Relaxed structures from a DFT study of interstitial C at the coincidence interface of tetragonal MoSi2(110) with N-terminated TiN(111)

They can include metastable forms and reference structures, such as a clean host or a free molecule. Learned potentials proposed many of the starting structures, and made any amorphous part.

A periodic cell (CMo27Si54), relaxed in r2SCAN:
82
Lattice="9.6053 0 0 0 9.6053 0 4.8027 4.8027 11.7272" pbc="T T T"
Mo 3.211 0.006 0.011
Mo 6.4 0.006 0.012
Mo 3.211 3.207 0.012
Mo 6.401 3.206 0.012
Mo 0.003 6.409 -0.001
Mo 3.205 6.409 0.005
Mo 6.407 6.409 0.005
Si 4.806 1.606 1.305
C 9.609 1.606 1.278
Si 1.592 4.805 1.29
Si 4.806 4.818 1.297
Si 8.02 4.806 1.29
Si 1.592 8.012 1.29
Si 4.806 7.999 1.297
Si 8.02 8.012 1.29
Si 1.841 1.606 1.369
Si 7.771 1.606 1.369
Si 3.199 6.409 2.629
Si 6.413 6.409 2.628
Si 9.609 6.409 2.625
Si 3.221 3.235 2.658
Si 6.391 3.235 2.658
Si 9.608 3.205 2.679
Si 3.22 9.583 2.658
Si 6.391 9.582 2.658
Si 9.609 9.612 2.679
Mo 4.806 1.606 3.917
Mo 1.606 4.81 3.92
Mo 4.806 4.818 3.927
Mo 8.006 4.81 3.92
Mo 1.606 8.008 3.92
Mo 4.806 7.999 3.927
Mo 8.006 8.008 3.92
Mo 1.634 11.212 3.957
Mo 7.978 11.212 3.957
Si 3.212 3.21 5.219
Si 6.4 3.21 5.219
Si 9.609 3.19 5.226
Si 3.199 6.409 5.211
Si 6.413 6.409 5.211
Si 9.608 6.409 5.207
Si 3.211 9.608 5.218
Si 6.4 9.608 5.218
Si 9.609 9.628 5.226
Si 4.806 4.809 6.537
Si 8.009 4.806 6.537
Si 11.209 4.806 6.537
Si 4.806 8.009 6.537
Si 8.009 8.012 6.537
Si 11.208 8.011 6.537
Si 4.806 11.211 6.538
Si 8.005 11.211 6.544
Si 11.213 11.211 6.543
Mo 6.411 3.202 7.82
Mo 9.608 3.212 7.831
Mo 12.806 3.202 7.82
Mo 6.411 6.409 7.824
Mo 9.609 6.409 7.825
Mo 12.806 6.409 7.824
Mo 6.412 9.616 7.82
Mo 9.608 9.606 7.831
Mo 12.806 9.616 7.82
Si 4.806 4.8 9.087
Si 8.012 4.798 9.105
Si 11.205 4.798 9.105
Si 4.806 8.018 9.087
Si 8.012 8.02 9.105
Si 11.205 8.019 9.105
Si 4.806 11.212 9.107
Si 8.005 11.212 9.11
Si 11.212 11.212 9.11
Si 6.449 6.409 10.402
Si 9.608 6.409 10.439
Si 12.768 6.409 10.402
Si 6.414 9.61 10.432
Si 9.609 9.625 10.443
Si 12.804 9.61 10.432
Si 6.414 12.813 10.432
Si 9.609 12.798 10.443
Si 12.804 12.813 10.432
Mo 4.806 4.786 11.645
Mo 4.806 8.031 11.645

A periodic cell (CMo27Si54), relaxed in r2SCAN:
82
Lattice="9.6053 0 0 0 9.6053 0 4.8027 4.8027 11.7272" pbc="T T T"
Si 1.296 1.426 0.248
Si 1.296 4.593 0.23
Si 4.506 4.597 0.244
Si 7.691 4.597 0.244
Si 4.499 1.391 0.256
Si 7.698 1.391 0.256
Si 1.296 7.805 0.261
Si 4.495 7.805 0.257
Si 7.703 7.805 0.257
Mo 2.929 3.027 1.505
Mo 9.268 3.028 1.505
Mo 2.905 6.214 1.538
Mo 6.099 6.208 1.539
Mo 9.293 6.214 1.538
Mo 6.099 9.39 1.546
Mo 6.098 2.991 1.551
Mo 2.891 9.407 1.561
Mo 9.306 9.407 1.561
Si 1.296 4.647 2.743
Si 1.296 1.412 2.803
Si 4.508 1.375 2.82
Si 7.69 1.375 2.82
Si 4.516 4.628 2.804
Si 7.681 4.628 2.804
Si 1.296 7.792 2.844
Si 4.492 7.8 2.841
Si 7.705 7.801 2.841
Si 3.109 3.025 4.088
Si 9.087 3.024 4.087
C 10.901 2.749 4.222
Si 6.099 2.988 4.163
Si 2.895 6.18 4.172
Si 6.099 6.198 4.171
Si 9.302 6.18 4.172
Si 2.879 9.382 4.191
Si 6.099 9.383 4.171
Si 9.319 9.382 4.191
Mo 10.902 4.535 5.496
Mo 4.502 4.586 5.456
Mo 7.696 4.585 5.456
Mo 10.901 7.749 5.471
Mo 4.499 7.786 5.464
Mo 7.698 7.785 5.464
Mo 4.504 10.993 5.455
Mo 7.693 10.992 5.455
Mo 10.901 10.885 5.623
Si 2.939 2.964 6.794
Si 6.099 2.98 6.754
Si 9.258 2.965 6.793
Si 2.895 6.167 6.754
Si 6.098 6.198 6.752
Si 9.302 6.167 6.754
Si 2.923 9.365 6.78
Si 6.098 9.377 6.751
Si 9.274 9.365 6.779
Si 4.502 4.592 8.089
Si 7.696 4.592 8.089
Si 10.902 4.582 8.093
Si 4.498 7.781 8.086
Si 7.7 7.781 8.087
Si 10.901 7.779 8.091
Si 4.503 10.979 8.091
Si 7.694 10.979 8.091
Si 10.901 10.974 8.133
Mo 6.099 6.184 9.366
Mo 9.297 6.186 9.372
Mo 12.506 6.186 9.372
Mo 6.099 9.397 9.363
Mo 9.292 9.379 9.382
Mo 12.51 9.379 9.382
Mo 6.099 12.598 9.371
Mo 9.295 12.595 9.373
Mo 12.507 12.595 9.373
Si 4.5 4.596 10.663
Si 7.697 4.596 10.663
Si 10.901 4.591 10.66
Si 4.493 7.794 10.652
Si 7.704 7.794 10.652
Si 10.901 7.789 10.658
Si 4.498 10.998 10.655
Si 7.699 10.998 10.655
Si 10.901 10.995 10.662

A periodic cell (CMo27Si54), relaxed in r2SCAN:
82
Lattice="9.6053 0 0 0 9.6053 0 4.8027 4.8027 11.7272" pbc="T T T"
Mo 3.037 3.2 0.94
Mo 6.234 3.2 0.94
Mo 9.438 3.202 0.881
Mo 9.438 6.406 0.939
Mo 9.438 9.604 0.943
Mo 3.036 6.404 0.953
Mo 6.235 6.404 0.953
Mo 3.038 9.6 0.952
Mo 6.233 9.6 0.952
Si 1.489 1.556 2.204
Si 4.636 1.604 2.237
Si 7.782 1.556 2.204
Si 1.454 4.829 2.222
Si 4.636 4.802 2.236
Si 7.817 4.829 2.222
Si 1.432 8.001 2.236
Si 4.636 8.002 2.246
Si 7.839 8.001 2.236
Si 9.439 3.086 3.175
Si 9.438 6.414 3.55
Si 3.046 3.21 3.551
Si 6.224 3.21 3.551
Si 3.034 6.402 3.57
Si 6.237 6.402 3.57
Si 3.039 9.6 3.574
Si 6.232 9.601 3.574
Si 9.438 9.591 3.551
C 9.438 3.28 4.862
Mo 4.636 4.798 4.861
Mo 7.826 4.822 4.86
Mo 11.051 4.822 4.86
Mo 4.636 8.004 4.861
Mo 7.841 8.012 4.861
Mo 11.036 8.012 4.861
Mo 4.635 11.209 4.861
Mo 7.846 11.223 4.861
Mo 11.029 11.224 4.861
Si 3.04 9.599 6.147
Si 6.232 9.6 6.147
Si 3.047 3.21 6.17
Si 6.225 3.21 6.17
Si 3.034 6.402 6.151
Si 6.237 6.402 6.151
Si 9.438 6.412 6.171
Si 9.438 9.59 6.17
Si 9.441 3.071 6.548
Si 4.636 4.802 7.485
Si 7.819 4.828 7.498
Si 11.058 4.828 7.498
Si 4.636 8.001 7.475
Si 7.839 8 7.485
Si 11.037 8 7.485
Si 4.636 11.209 7.484
Si 7.779 11.16 7.518
Si 11.097 11.159 7.518
Mo 6.235 6.403 8.768
Mo 9.438 6.406 8.782
Mo 12.641 6.403 8.768
Mo 6.232 9.6 8.77
Mo 9.438 9.603 8.779
Mo 12.644 9.6 8.77
Mo 6.234 12.805 8.781
Mo 9.438 12.807 8.841
Mo 12.643 12.805 8.781
Si 4.636 7.998 10.031
Si 4.636 4.802 10.058
Si 7.829 4.81 10.071
Si 11.048 4.81 10.071
Si 7.837 8.002 10.058
Si 11.04 8.002 10.058
Si 4.636 11.204 10.06
Si 7.83 11.197 10.077
Si 11.047 11.197 10.077
Si 6.244 6.395 11.371
Si 9.438 6.402 11.389
Si 12.632 6.395 11.371
Si 6.245 9.613 11.377
Si 9.438 9.605 11.391
Si 12.631 9.613 11.378
Si 6.237 12.806 11.39
Si 9.438 12.802 11.418
Si 12.64 12.806 11.39

A periodic cell (CMo26N36Si52Ti27), relaxed in r2SCAN with the first 30 atoms held:
142
Lattice="9.0347 0 0 4.4959 7.8367 0 1.022 0.5919 23.6454" pbc="T T T"
Ti 1.481 0.875 19.153
Ti 4.508 0.895 19.246
Ti 7.517 0.874 19.198
Ti 2.994 3.488 19.2
Ti 5.972 3.499 19.177
Ti 9.009 3.476 19.153
Ti 4.486 6.066 19.177
Ti 10.533 6.091 19.246
Ti 7.482 6.087 19.255
N 4.514 2.606 20.216
N 9.011 5.101 20.225
N 6.029 5.245 20.211
N 12.02 5.245 20.216
N 7.388 7.903 20.225
N 10.524 2.616 20.314
N 10.594 7.89 20.313
N 7.52 2.629 20.369
N 13.536 7.84 20.369
Mo 9.047 1.76 21.849
Si 6.799 3.035 22.034
Si 11.227 3.023 22.005
Si 9.047 4.551 21.963
Si 13.53 7.013 22.034
Si 6.929 8.209 21.963
Si 11.17 8.223 22.036
Mo 4.515 1.828 22.251
Mo 6.718 5.645 22.257
Mo 11.346 5.633 22.251
Si 4.536 4.381 22.397
Si 8.975 6.952 22.472
Si 6.909 0.516 0.709
Si 9.098 1.784 0.653
Mo 6.875 3.097 0.741
Mo 4.593 7.04 0.743
Si 2.354 0.528 0.764
Si 4.617 1.796 0.769
Mo 2.337 3.102 0.816
Si 4.631 4.43 0.819
Si 9.147 4.396 0.763
Si 11.375 5.729 0.768
Mo 9.142 7.043 0.815
Si 6.836 5.707 0.857
Mo 3.489 1.14 3.039
Mo 8.005 1.147 3.015
Si 5.764 2.456 3.008
Si 10.261 2.453 3.027
Si 3.451 3.741 3.032
Si 7.984 3.739 3.014
Mo 5.731 5.062 3.039
Mo 10.248 5.069 3.035
Si 8.011 6.383 3.039
Si 12.523 6.388 3.01
Si 5.706 7.676 3.017
Si 10.246 7.677 3.039
Si 2.362 0.495 5.29
Si 6.897 0.501 5.284
Si 4.597 1.785 5.287
Si 9.115 1.783 5.293
Mo 2.341 3.097 5.283
Mo 6.87 3.091 5.289
Si 4.611 4.408 5.286
Si 9.131 4.405 5.272
Si 6.845 5.704 5.281
Si 11.366 5.702 5.285
Mo 4.593 7.023 5.289
Mo 9.121 7.018 5.283
Mo 3.461 1.145 7.53
Si 3.454 3.711 7.547
Mo 5.727 5.05 7.522
Mo 10.251 5.027 7.526
Si 7.985 6.362 7.501
Si 12.524 6.367 7.542
Si 10.252 7.681 7.524
Mo 8.005 1.138 7.604
Si 10.246 2.432 7.592
Si 5.737 2.456 7.556
Si 7.989 3.749 7.564
Si 5.724 7.661 7.596
Mo 9.142 7.043 9.616
Si 4.639 4.368 9.743
Si 11.463 5.487 9.652
Si 6.866 5.753 9.732
Si 6.78 0.688 9.818
Si 4.557 1.747 9.809
Mo 2.373 3.059 9.832
Mo 6.824 3.18 9.797
Si 9.06 4.54 9.832
Mo 4.602 6.923 9.812
Si 2.454 0.371 9.862
Si 9.094 1.771 9.965
C 11.312 6.926 10.743
Mo 9.023 3.373 12.011
Si 9.897 6.752 11.952
Mo 1.417 0.899 12.051
Si 3.069 3.501 12.153
Si 6.073 3.496 12.156
Si 4.557 6.104 12.179
N 4.554 2.814 12.971
N 12.251 5.133 12.988
N 5.901 5.151 13.015
N 9.233 5.367 12.981
N 7.365 2.708 13.127
N 10.741 2.739 13.098
N 13.518 7.649 13.121
N 10.432 7.813 13.249
N 7.45 7.902 13.18
Ti 9.005 1.762 14.129
Ti 7.658 4.452 14.214
Ti 6.015 1.663 14.261
Ti 6.049 6.995 14.346
Ti 11.989 7.013 14.327
Ti 8.851 7.05 14.309
Ti 3.022 1.725 14.351
Ti 10.53 4.435 14.354
Ti 4.528 4.361 14.476
N 1.477 0.902 15.488
N 4.509 0.894 15.527
N 7.529 0.892 15.459
N 3.014 3.502 15.542
N 6.03 3.502 15.524
N 9.03 3.498 15.46
N 4.5 6.105 15.544
N 7.511 6.098 15.541
N 10.53 6.113 15.54
Ti 7.515 2.62 16.673
Ti 10.527 2.653 16.683
Ti 6.034 5.259 16.724
Ti 9.023 5.271 16.723
Ti 10.487 7.832 16.736
Ti 13.496 7.846 16.706
Ti 4.493 2.621 16.765
Ti 12.062 5.222 16.769
Ti 7.529 7.847 16.755
N 6.033 1.747 17.942
N 9.009 1.747 17.937
N 2.99 1.755 17.945
N 7.528 4.352 17.924
N 10.512 4.36 17.938
N 5.991 6.986 17.937
N 4.509 4.358 17.974
N 9.008 6.978 17.994
N 12.022 6.996 17.951

A periodic cell (CMo26N36Si52Ti27), relaxed in r2SCAN with the first 30 atoms held:
142
Lattice="9.0347 0 0 4.4959 7.8367 0 1.022 0.5919 23.6454" pbc="T T T"
Ti 1.481 0.875 19.153
Ti 4.508 0.895 19.246
Ti 7.517 0.874 19.198
Ti 2.994 3.488 19.2
Ti 5.972 3.499 19.177
Ti 9.009 3.476 19.153
Ti 4.486 6.066 19.177
Ti 10.533 6.091 19.246
Ti 7.482 6.087 19.255
N 4.514 2.606 20.216
N 9.011 5.101 20.225
N 6.029 5.245 20.211
N 12.02 5.245 20.216
N 7.388 7.903 20.225
N 10.524 2.616 20.314
N 10.594 7.89 20.313
N 7.52 2.629 20.369
N 13.536 7.84 20.369
Mo 9.047 1.76 21.849
Si 6.799 3.035 22.034
Si 11.227 3.023 22.005
Si 9.047 4.551 21.963
Si 13.53 7.013 22.034
Si 6.929 8.209 21.963
Si 11.17 8.223 22.036
Mo 4.515 1.828 22.251
Mo 6.718 5.645 22.257
Mo 11.346 5.633 22.251
Si 4.536 4.381 22.397
Si 8.975 6.952 22.472
Si 9.098 1.785 0.648
Si 6.91 0.518 0.701
Mo 6.876 3.098 0.737
Mo 4.593 7.042 0.739
Si 2.354 0.53 0.759
Si 4.616 1.797 0.763
Mo 2.337 3.103 0.812
Si 4.631 4.432 0.814
Si 9.148 4.397 0.758
Si 11.374 5.73 0.763
Mo 9.142 7.044 0.811
Si 6.835 5.708 0.853
Mo 3.489 1.143 3.033
Mo 8.006 1.15 3.009
Si 5.762 2.458 2.994
Si 10.263 2.455 3.02
Si 3.451 3.743 3.023
Si 7.983 3.741 3.004
Mo 5.731 5.064 3.032
Mo 10.249 5.072 3.029
Si 8.013 6.386 3.032
Si 12.525 6.392 2.998
Si 5.708 7.679 3.005
Si 10.245 7.68 3.031
Si 2.365 0.498 5.277
Si 6.897 0.504 5.27
Si 4.597 1.788 5.277
Si 9.117 1.785 5.287
Mo 2.344 3.098 5.283
Mo 6.862 3.094 5.272
Si 4.61 4.409 5.279
Si 9.134 4.409 5.256
Si 6.844 5.708 5.27
Si 11.37 5.709 5.256
Mo 4.601 7.026 5.274
Mo 9.12 7.022 5.282
Mo 3.469 1.146 7.535
Si 7.959 3.729 7.482
Mo 10.254 5.045 7.504
Mo 5.722 5.054 7.517
Si 7.978 6.366 7.494
Si 12.54 6.379 7.487
Si 10.257 7.683 7.53
Mo 8.011 1.145 7.575
Si 5.731 2.449 7.553
Si 10.253 2.436 7.581
Si 3.45 3.735 7.551
Si 5.73 7.67 7.583
Si 8.999 4.433 9.614
Si 11.466 5.779 9.659
Mo 9.154 6.972 9.651
Si 4.593 1.736 9.788
Mo 2.361 3.132 9.845
Mo 6.812 3.156 9.775
Si 4.613 4.382 9.753
Si 6.859 5.737 9.76
Mo 4.622 6.944 9.795
Si 2.483 0.408 9.867
Si 6.834 0.486 9.874
Si 8.981 1.689 9.988
C 10.284 5.068 10.924
Mo 9.142 3.372 11.857
Mo 1.396 0.95 12.037
Si 9.701 6.508 12.03
Si 3.143 3.488 12.182
Si 6.13 3.5 12.154
Si 4.552 6.124 12.154
N 4.602 2.796 12.986
N 12.267 5.128 12.993
N 5.901 5.156 13.006
N 7.429 2.743 13.125
N 10.783 2.769 13.114
N 13.532 7.659 13.118
N 8.999 5.307 13.193
N 10.451 7.651 13.155
N 7.448 7.909 13.197
Ti 9.004 1.781 14.132
Ti 6.014 1.59 14.21
Ti 7.563 4.461 14.334
Ti 6.046 7 14.342
Ti 11.995 6.977 14.315
Ti 3.02 1.726 14.351
Ti 10.501 4.414 14.368
Ti 8.834 7.061 14.369
Ti 4.537 4.361 14.479
N 7.527 0.878 15.439
N 1.479 0.907 15.493
N 4.527 0.907 15.521
N 3.016 3.504 15.55
N 6.029 3.483 15.526
N 9.024 3.488 15.469
N 4.5 6.103 15.545
N 7.491 6.106 15.573
N 10.526 6.104 15.55
Ti 7.515 2.609 16.673
Ti 10.531 2.65 16.697
Ti 6.018 5.272 16.748
Ti 9.021 5.261 16.735
Ti 7.536 7.838 16.749
Ti 10.499 7.834 16.732
Ti 13.488 7.845 16.7
Ti 4.517 2.618 16.75
Ti 12.058 5.22 16.773
N 6.035 1.738 17.944
N 9.011 1.745 17.937
N 2.994 1.758 17.945
N 7.521 4.347 17.93
N 10.513 4.356 17.944
N 5.989 6.993 17.943
N 4.505 4.354 17.977
N 9.013 6.983 17.998
N 12.024 6.995 17.953

A periodic cell (CMo26N36Si52Ti27), relaxed in r2SCAN with the first 30 atoms held:
142
Lattice="9.0347 0 0 4.4959 7.8367 0 1.022 0.5919 23.6454" pbc="T T T"
Ti 1.481 0.875 19.153
Ti 4.508 0.895 19.246
Ti 7.517 0.874 19.198
Ti 2.994 3.488 19.2
Ti 5.972 3.499 19.177
Ti 9.009 3.476 19.153
Ti 4.486 6.066 19.177
Ti 10.533 6.091 19.246
Ti 7.482 6.087 19.255
N 4.514 2.606 20.216
N 9.011 5.101 20.225
N 6.029 5.245 20.211
N 12.02 5.245 20.216
N 7.388 7.903 20.225
N 10.524 2.616 20.314
N 10.594 7.89 20.313
N 7.52 2.629 20.369
N 13.536 7.84 20.369
Mo 9.047 1.76 21.849
Si 6.799 3.035 22.034
Si 11.227 3.023 22.005
Si 9.047 4.551 21.963
Si 13.53 7.013 22.034
Si 6.929 8.209 21.963
Si 11.17 8.223 22.036
Mo 4.515 1.828 22.251
Mo 6.718 5.645 22.257
Mo 11.346 5.633 22.251
Si 4.536 4.381 22.397
Si 8.975 6.952 22.472
Si 6.915 0.508 0.707
Si 9.103 1.777 0.652
Mo 6.88 3.088 0.741
Mo 4.598 7.032 0.743
Si 2.359 0.521 0.765
Si 4.621 1.788 0.768
Mo 2.342 3.094 0.815
Si 4.637 4.422 0.819
Si 9.152 4.389 0.762
Si 11.379 5.721 0.768
Mo 9.146 7.035 0.815
Si 6.841 5.698 0.857
Mo 3.498 1.126 3.039
Mo 8.014 1.132 3.018
Si 5.772 2.441 3.003
Si 10.273 2.439 3.026
Si 3.462 3.726 3.031
Si 7.993 3.725 3.012
Mo 5.741 5.047 3.038
Mo 10.258 5.054 3.036
Si 8.021 6.368 3.041
Si 12.535 6.374 3.004
Si 5.716 7.66 3.018
Si 10.253 7.662 3.043
Si 2.382 0.473 5.29
Si 6.909 0.475 5.289
Si 4.612 1.764 5.286
Si 9.129 1.759 5.285
Mo 2.36 3.075 5.29
Mo 6.876 3.076 5.284
Si 4.624 4.387 5.292
Si 9.149 4.387 5.275
Si 6.857 5.683 5.287
Si 11.386 5.686 5.263
Mo 4.614 6.993 5.289
Mo 9.13 6.997 5.29
Si 7.983 3.697 7.506
Mo 5.743 5.025 7.549
Mo 10.27 5.016 7.512
Si 7.998 6.334 7.524
Si 10.269 7.636 7.549
Mo 3.497 1.11 7.554
Mo 8.022 1.104 7.56
Si 5.762 2.412 7.562
Si 10.276 2.392 7.572
Si 3.479 3.706 7.563
Si 12.522 6.336 7.557
Si 5.725 7.644 7.573
Si 9.251 4.231 9.575
Mo 9.128 6.945 9.7
Si 6.873 0.468 9.83
Si 4.658 1.695 9.799
Mo 2.41 3.087 9.821
Mo 6.863 3.105 9.776
Si 4.61 4.373 9.788
Si 11.358 5.703 9.82
Si 6.753 5.859 9.765
Mo 4.585 6.942 9.791
Si 2.475 0.448 9.863
Si 9.023 1.687 10.038
C 7.977 4.924 10.696
Mo 1.396 0.992 12.038
Mo 8.972 3.509 11.999
Si 3.042 3.553 12.142
Si 4.526 6.151 12.144
Si 9.135 7.065 12.144
Si 5.995 3.51 12.152
N 4.504 2.828 12.981
N 5.862 5.163 13
N 12.211 5.18 12.966
N 7.332 2.762 13.11
N 10.694 2.792 13.09
N 9.117 5.39 13.138
N 13.532 7.679 13.122
N 7.64 7.794 13.072
N 10.398 7.809 13.208
Ti 9.002 1.788 14.108
Ti 3.015 1.695 14.272
Ti 6.011 1.692 14.256
Ti 7.581 4.456 14.277
Ti 10.507 4.457 14.34
Ti 6.1 7.024 14.281
Ti 11.946 7.041 14.252
Ti 4.505 4.39 14.473
Ti 8.972 6.976 14.539
N 7.516 0.899 15.442
N 1.489 0.9 15.466
N 4.509 0.927 15.545
N 3.003 3.504 15.527
N 6.006 3.511 15.526
N 9.017 3.506 15.462
N 4.497 6.119 15.524
N 7.478 6.106 15.582
N 10.549 6.115 15.556
Ti 4.492 2.628 16.747
Ti 7.496 2.624 16.678
Ti 10.537 2.635 16.667
Ti 6.031 5.258 16.721
Ti 13.509 7.85 16.675
Ti 9.018 5.264 16.762
Ti 12.023 5.255 16.764
Ti 10.498 7.839 16.765
Ti 7.518 7.854 16.762
N 9.008 1.749 17.929
N 2.983 1.758 17.941
N 6.03 1.757 17.948
N 7.515 4.349 17.934
N 10.521 4.352 17.942
N 5.983 6.994 17.933
N 4.499 4.364 17.967
N 9.008 6.982 18.01
N 12.031 7.002 17.953

A periodic cell (CMo26N36Si52Ti27), relaxed in r2SCAN with the first 30 atoms held:
142
Lattice="9.0347 0 0 4.4959 7.8367 0 1.022 0.5919 23.6454" pbc="T T T"
Ti 1.481 0.875 19.153
Ti 4.508 0.895 19.246
Ti 7.517 0.874 19.198
Ti 2.994 3.488 19.2
Ti 5.972 3.499 19.177
Ti 9.009 3.476 19.153
Ti 4.486 6.066 19.177
Ti 10.533 6.091 19.246
Ti 7.482 6.087 19.255
N 4.514 2.606 20.216
N 9.011 5.101 20.225
N 6.029 5.245 20.211
N 12.02 5.245 20.216
N 7.388 7.903 20.225
N 10.524 2.616 20.314
N 10.594 7.89 20.313
N 7.52 2.629 20.369
N 13.536 7.84 20.369
Mo 9.047 1.76 21.849
Si 6.799 3.035 22.034
Si 11.227 3.023 22.005
Si 9.047 4.551 21.963
Si 13.53 7.013 22.034
Si 6.929 8.209 21.963
Si 11.17 8.223 22.036
Mo 4.515 1.828 22.251
Mo 6.718 5.645 22.257
Mo 11.346 5.633 22.251
Si 4.536 4.381 22.397
Si 8.975 6.952 22.472
Si 6.924 0.531 0.7
Si 9.111 1.798 0.65
Mo 6.89 3.111 0.74
Mo 4.607 7.054 0.74
Si 2.368 0.542 0.764
Si 4.631 1.809 0.764
Mo 2.352 3.115 0.815
Si 4.645 4.444 0.815
Si 9.162 4.41 0.764
Si 11.387 5.743 0.764
Mo 9.155 7.056 0.81
Si 6.849 5.72 0.856
Mo 3.517 1.166 3.035
Mo 8.032 1.172 3.01
Si 5.792 2.483 3.005
Si 10.29 2.48 3.023
Si 3.483 3.77 3.017
Si 8.011 3.766 3.01
Mo 5.759 5.088 3.035
Mo 10.276 5.095 3.035
Si 8.039 6.409 3.038
Si 12.551 6.413 3.005
Si 5.733 7.7 3.01
Si 10.27 7.701 3.031
Si 2.409 0.528 5.281
Si 6.931 0.534 5.262
Si 4.641 1.823 5.283
Si 9.148 1.818 5.271
Mo 2.391 3.137 5.27
Mo 6.908 3.135 5.286
Si 4.654 4.447 5.282
Si 9.172 4.451 5.281
Si 6.888 5.742 5.28
Si 11.406 5.742 5.283
Mo 4.637 7.056 5.286
Mo 9.157 7.056 5.285
Mo 3.53 1.188 7.54
Mo 8.054 1.183 7.546
Si 10.339 2.507 7.462
Mo 5.779 5.099 7.524
Mo 10.303 5.094 7.541
Si 8.042 6.41 7.528
Si 10.293 7.713 7.523
Si 5.794 2.49 7.551
Si 3.51 3.785 7.55
Si 8.039 3.797 7.577
Si 12.558 6.41 7.551
Si 5.774 7.707 7.577
Si 9.309 1.91 9.598
Si 4.662 4.452 9.722
Si 6.907 5.753 9.743
Mo 9.18 7.068 9.695
Si 4.649 1.823 9.812
Mo 2.415 3.15 9.783
Mo 6.868 3.169 9.81
Si 11.41 5.749 9.812
Mo 4.646 7.004 9.81
Si 2.513 0.473 9.894
Si 6.863 0.495 9.912
Si 9.176 4.568 9.894
C 8.205 1.275 10.967
Mo 1.193 0.948 11.923
Mo 8.931 3.184 11.923
Si 3.016 3.499 12.143
Si 9.05 6.994 12.14
Si 6.016 3.498 12.165
Si 4.507 6.102 12.165
N 4.5 2.8 12.966
N 5.844 5.137 13.003
N 12.183 5.133 12.966
N 10.706 2.721 13.092
N 9.002 5.328 13.08
N 7.581 7.782 13.079
N 7.292 2.739 13.176
N 13.519 7.586 13.175
N 10.348 7.745 13.21
Ti 9.003 1.734 14.208
Ti 3.016 1.649 14.29
Ti 5.971 1.629 14.25
Ti 7.575 4.425 14.281
Ti 10.445 4.419 14.29
Ti 6.089 6.994 14.281
Ti 11.899 6.993 14.25
Ti 4.486 4.351 14.479
Ti 8.969 6.946 14.561
N 1.479 0.869 15.466
N 7.493 0.86 15.454
N 2.977 3.478 15.518
N 5.986 3.485 15.536
N 9.005 3.475 15.467
N 4.481 6.082 15.535
N 4.492 0.9 15.551
N 7.456 6.072 15.573
N 10.53 6.073 15.551
Ti 7.477 2.605 16.682
Ti 10.526 2.616 16.668
Ti 6.015 5.237 16.748
Ti 13.495 7.815 16.682
Ti 4.486 2.599 16.755
Ti 9.002 5.222 16.751
Ti 12.001 5.223 16.756
Ti 7.488 7.835 16.751
Ti 10.483 7.825 16.751
N 2.976 1.747 17.943
N 9.001 1.734 17.929
N 7.505 4.332 17.94
N 10.511 4.337 17.943
N 5.972 6.98 17.94
N 6.023 1.738 17.952
N 4.486 4.351 17.966
N 9.001 6.966 18.004
N 12.019 6.985 17.951
